Relaxed surfaces of RuB2 (Pmmn)

Miller indices refer to the conventional cell with roughly a = 2.9 Å, b = 4.6 Å, c = 4.0 Å. A slab's termination, or an adsorbate's site, needn't be the most stable one. Unless it was free, the lattice is the bulk crystal's, which may come from another functional.

A (110) slab with H added as an adsorbate (B32HRu16), relaxed in r2SCAN with the first 24 atoms held:
49
Lattice="4.0388 5.4566 0 -4.0388 5.4566 0 0 0 22.6953" pbc="T T F"
B -1.441 2.868 6.105
B -2.598 5.597 6.105
B 1.441 5.597 6.105
B -1.441 8.325 6.105
Ru -0.617 0.963 6.506
Ru 0.617 3.691 6.506
Ru -0.617 6.419 6.506
Ru 0.617 9.148 6.506
B -1.442 4.465 6.775
B 2.596 4.465 6.775
B -2.596 7.193 6.775
B 1.442 7.193 6.775
B -2.573 4.084 8.393
B 1.466 4.084 8.393
B -1.466 6.812 8.393
B 2.573 6.812 8.393
Ru 0.61 2.121 8.899
Ru -0.61 4.849 8.899
Ru 3.428 4.849 8.899
Ru 0.61 7.578 8.899
B -1.473 2.903 9.355
B -2.566 5.631 9.355
B 1.473 5.631 9.355
B -1.473 8.359 9.355
B 1.48 2.556 10.839
B -1.47 5.286 10.837
B 2.567 5.283 10.838
B 1.471 8.013 10.839
Ru -0.609 3.339 11.286
Ru -3.421 6.064 11.314
Ru 0.613 6.065 11.293
Ru -0.608 8.799 11.301
B -2.564 4.101 11.815
B 1.461 4.107 11.799
B -1.462 6.821 11.821
B 2.575 6.834 11.79
B 2.586 3.718 13.423
B -1.434 3.769 13.376
B -2.56 6.405 13.399
B 1.448 6.453 13.407
Ru -0.603 1.775 13.673
Ru 0.625 4.491 13.675
Ru -0.596 7.243 13.674
Ru 0.576 9.917 13.68
B 1.436 2.564 14.068
B 2.597 5.329 14.076
B 1.461 8.066 14.064
B -1.489 5.277 14.355
H -1.518 5.3 15.559

A (110) slab with H added as an adsorbate (B32HRu16), relaxed in r2SCAN with the first 24 atoms held:
49
Lattice="4.0388 5.4566 0 -4.0388 5.4566 0 0 0 22.6953" pbc="T T F"
B -1.441 2.868 6.105
B -2.598 5.597 6.105
B 1.441 5.597 6.105
B -1.441 8.325 6.105
Ru -0.617 0.963 6.506
Ru 0.617 3.691 6.506
Ru -0.617 6.419 6.506
Ru 0.617 9.148 6.506
B -1.442 4.465 6.775
B 2.596 4.465 6.775
B -2.596 7.193 6.775
B 1.442 7.193 6.775
B -2.573 4.084 8.393
B 1.466 4.084 8.393
B -1.466 6.812 8.393
B 2.573 6.812 8.393
Ru 0.61 2.121 8.899
Ru -0.61 4.849 8.899
Ru 3.428 4.849 8.899
Ru 0.61 7.578 8.899
B -1.473 2.903 9.355
B -2.566 5.631 9.355
B 1.473 5.631 9.355
B -1.473 8.359 9.355
B 1.471 2.556 10.839
B -1.47 5.27 10.845
B 2.567 5.288 10.839
B 1.474 8.01 10.844
Ru -0.606 3.332 11.281
Ru -3.426 6.064 11.283
Ru 0.612 6.075 11.316
Ru -0.606 8.783 11.297
B -2.569 4.1 11.807
B 1.468 4.105 11.788
B -1.479 6.823 11.789
B 2.583 6.838 11.806
B 2.62 3.739 13.388
B -2.583 6.466 13.381
B 1.459 6.454 13.413
B -1.429 3.717 13.492
Ru -0.608 1.76 13.702
Ru 0.649 4.49 13.673
Ru -0.578 7.254 13.746
Ru 0.634 9.962 13.697
B -1.432 5.33 14.047
B 1.442 2.609 14.063
B 2.604 5.322 14.108
B 1.456 8.039 14.132
H -0.817 7.176 15.345

A (110) slab with S added as an adsorbate (B32Ru16S), relaxed in r2SCAN with the first 24 atoms held:
49
Lattice="4.0388 5.4566 0 -4.0388 5.4566 0 0 0 22.6953" pbc="T T F"
B -1.441 2.868 6.105
B -2.598 5.597 6.105
B 1.441 5.597 6.105
B -1.441 8.325 6.105
Ru -0.617 0.963 6.506
Ru 0.617 3.691 6.506
Ru -0.617 6.419 6.506
Ru 0.617 9.148 6.506
B -1.442 4.465 6.775
B 2.596 4.465 6.775
B -2.596 7.193 6.775
B 1.442 7.193 6.775
B -2.573 4.084 8.393
B 1.466 4.084 8.393
B -1.466 6.812 8.393
B 2.573 6.812 8.393
Ru 0.61 2.121 8.899
Ru -0.61 4.849 8.899
Ru 3.428 4.849 8.899
Ru 0.61 7.578 8.899
B -1.473 2.903 9.355
B -2.566 5.631 9.355
B 1.473 5.631 9.355
B -1.473 8.359 9.355
B 1.476 2.554 10.84
B -1.476 5.287 10.834
B 2.572 5.278 10.834
B 1.476 8.012 10.836
Ru -0.602 3.337 11.308
Ru 0.621 6.048 11.308
Ru -3.429 6.078 11.323
Ru -0.608 8.793 11.284
B -2.574 4.103 11.787
B 1.487 4.097 11.814
B -1.448 6.83 11.807
B 2.562 6.829 11.793
B -1.428 3.726 13.335
B 2.598 3.713 13.391
B -2.556 6.463 13.35
B 1.477 6.46 13.399
Ru -0.575 1.755 13.723
Ru 0.636 4.549 13.71
Ru -0.566 7.22 13.68
Ru 0.649 9.933 13.689
B -1.427 5.325 14.08
B 2.648 5.327 14.08
B 1.456 8.07 14.086
B 1.54 2.54 14.299
S 0.446 2.995 15.626

A (110) slab with S added as an adsorbate (B32Ru16S), relaxed in r2SCAN with the first 24 atoms held:
49
Lattice="4.0388 5.4566 0 -4.0388 5.4566 0 0 0 22.6953" pbc="T T F"
B -1.441 2.868 6.105
B -2.598 5.597 6.105
B 1.441 5.597 6.105
B -1.441 8.325 6.105
Ru -0.617 0.963 6.506
Ru 0.617 3.691 6.506
Ru -0.617 6.419 6.506
Ru 0.617 9.148 6.506
B -1.442 4.465 6.775
B 2.596 4.465 6.775
B -2.596 7.193 6.775
B 1.442 7.193 6.775
B -2.573 4.084 8.393
B 1.466 4.084 8.393
B -1.466 6.812 8.393
B 2.573 6.812 8.393
Ru 0.61 2.121 8.899
Ru -0.61 4.849 8.899
Ru 3.428 4.849 8.899
Ru 0.61 7.578 8.899
B -1.473 2.903 9.355
B -2.566 5.631 9.355
B 1.473 5.631 9.355
B -1.473 8.359 9.355
B 1.471 2.563 10.84
B 2.558 5.279 10.84
B -1.472 5.247 10.858
B 1.474 8.012 10.86
Ru -0.595 3.322 11.247
Ru -3.443 6.059 11.288
Ru 0.607 6.051 11.314
Ru -0.614 8.794 11.29
B -2.572 4.1 11.823
B 1.457 4.084 11.839
B -1.467 6.815 11.769
B 2.583 6.854 11.816
B -2.556 6.439 13.251
B 2.591 3.679 13.393
B 1.487 6.434 13.41
Ru -0.522 7.226 13.59
Ru -0.576 1.74 13.696
Ru 0.698 4.459 13.748
Ru 0.619 9.952 13.702
B 1.502 8.045 14.047
B 2.618 5.299 14.114
B -1.385 3.78 14.185
B 1.531 2.446 14.322
B -1.533 5.47 14.448
S -1.578 6.936 15.722
